Relaxed structures: F-43m ZnS(110) on Fm-3m Mg2Sn(110)

3 cells of ZnS(110) on 2 of Mg2Sn(110), with [1-1-2] along [001]; the film is strained by +2.4% and +2.4% in the plane and −1.6% along its normal. The learned potential PET-MAD placed the film on the substrate, for up to three pairs of terminations. DFT then relaxed up to 6 Å on each side of the interface, with the rest of the substrate held and the rest of the film rigid, and the same atoms of each slab alone.

The strained slab of F-43m ZnS(110) alone (30 S and 30 Zn atoms), relaxed in r2SCAN+rVV10:
60
Lattice="0 6.7374 0 -9.5282 0 0 0 0 30.24" pbc="T T F"
S -6.031 1.504 6.626
S -9.207 3.748 6.626
S -2.856 5.996 6.625
Zn -8.212 1.787 7.164
Zn -1.861 4.035 7.165
Zn -5.038 6.278 7.164
Zn -2.081 0.352 8.508
Zn -5.257 2.598 8.509
Zn -8.432 4.843 8.508
S -9.247 0.322 8.588
S -2.894 2.57 8.589
S -6.071 4.814 8.588
S -6.061 1.458 10.435
S -9.236 3.703 10.434
S -2.884 5.949 10.435
Zn -8.428 1.478 10.472
Zn -2.075 3.724 10.473
Zn -5.252 5.97 10.472
S -9.248 0.319 12.317
Zn -2.083 0.345 12.317
Zn -5.259 2.591 12.317
S -2.896 2.565 12.317
Zn -8.435 4.837 12.317
S -6.072 4.81 12.317
S -6.072 1.442 14.186
Zn -8.435 1.468 14.185
S -9.248 3.688 14.186
Zn -2.083 3.714 14.185
S -2.896 5.933 14.186
Zn -5.259 5.96 14.185
S -9.248 0.319 16.054
Zn -2.083 0.345 16.054
Zn -5.259 2.591 16.054
S -2.896 2.565 16.054
Zn -8.435 4.837 16.054
S -6.072 4.81 16.054
S -6.072 1.442 17.923
Zn -8.435 1.468 17.923
S -9.248 3.688 17.923
Zn -2.083 3.714 17.923
S -2.896 5.933 17.923
Zn -5.259 5.96 17.923
S -9.237 0.334 19.807
Zn -2.076 0.354 19.765
Zn -5.252 2.6 19.765
S -2.885 2.579 19.807
Zn -8.428 4.846 19.765
S -6.061 4.825 19.807
S -6.07 1.447 21.654
Zn -8.432 1.476 21.73
S -9.246 3.693 21.654
Zn -2.08 3.721 21.73
S -2.894 5.939 21.654
Zn -5.256 5.967 21.73
Zn -1.861 0.666 23.077
Zn -5.037 2.912 23.077
Zn -8.213 5.158 23.077
S -9.207 0.382 23.615
S -2.855 2.627 23.615
S -6.031 4.873 23.615
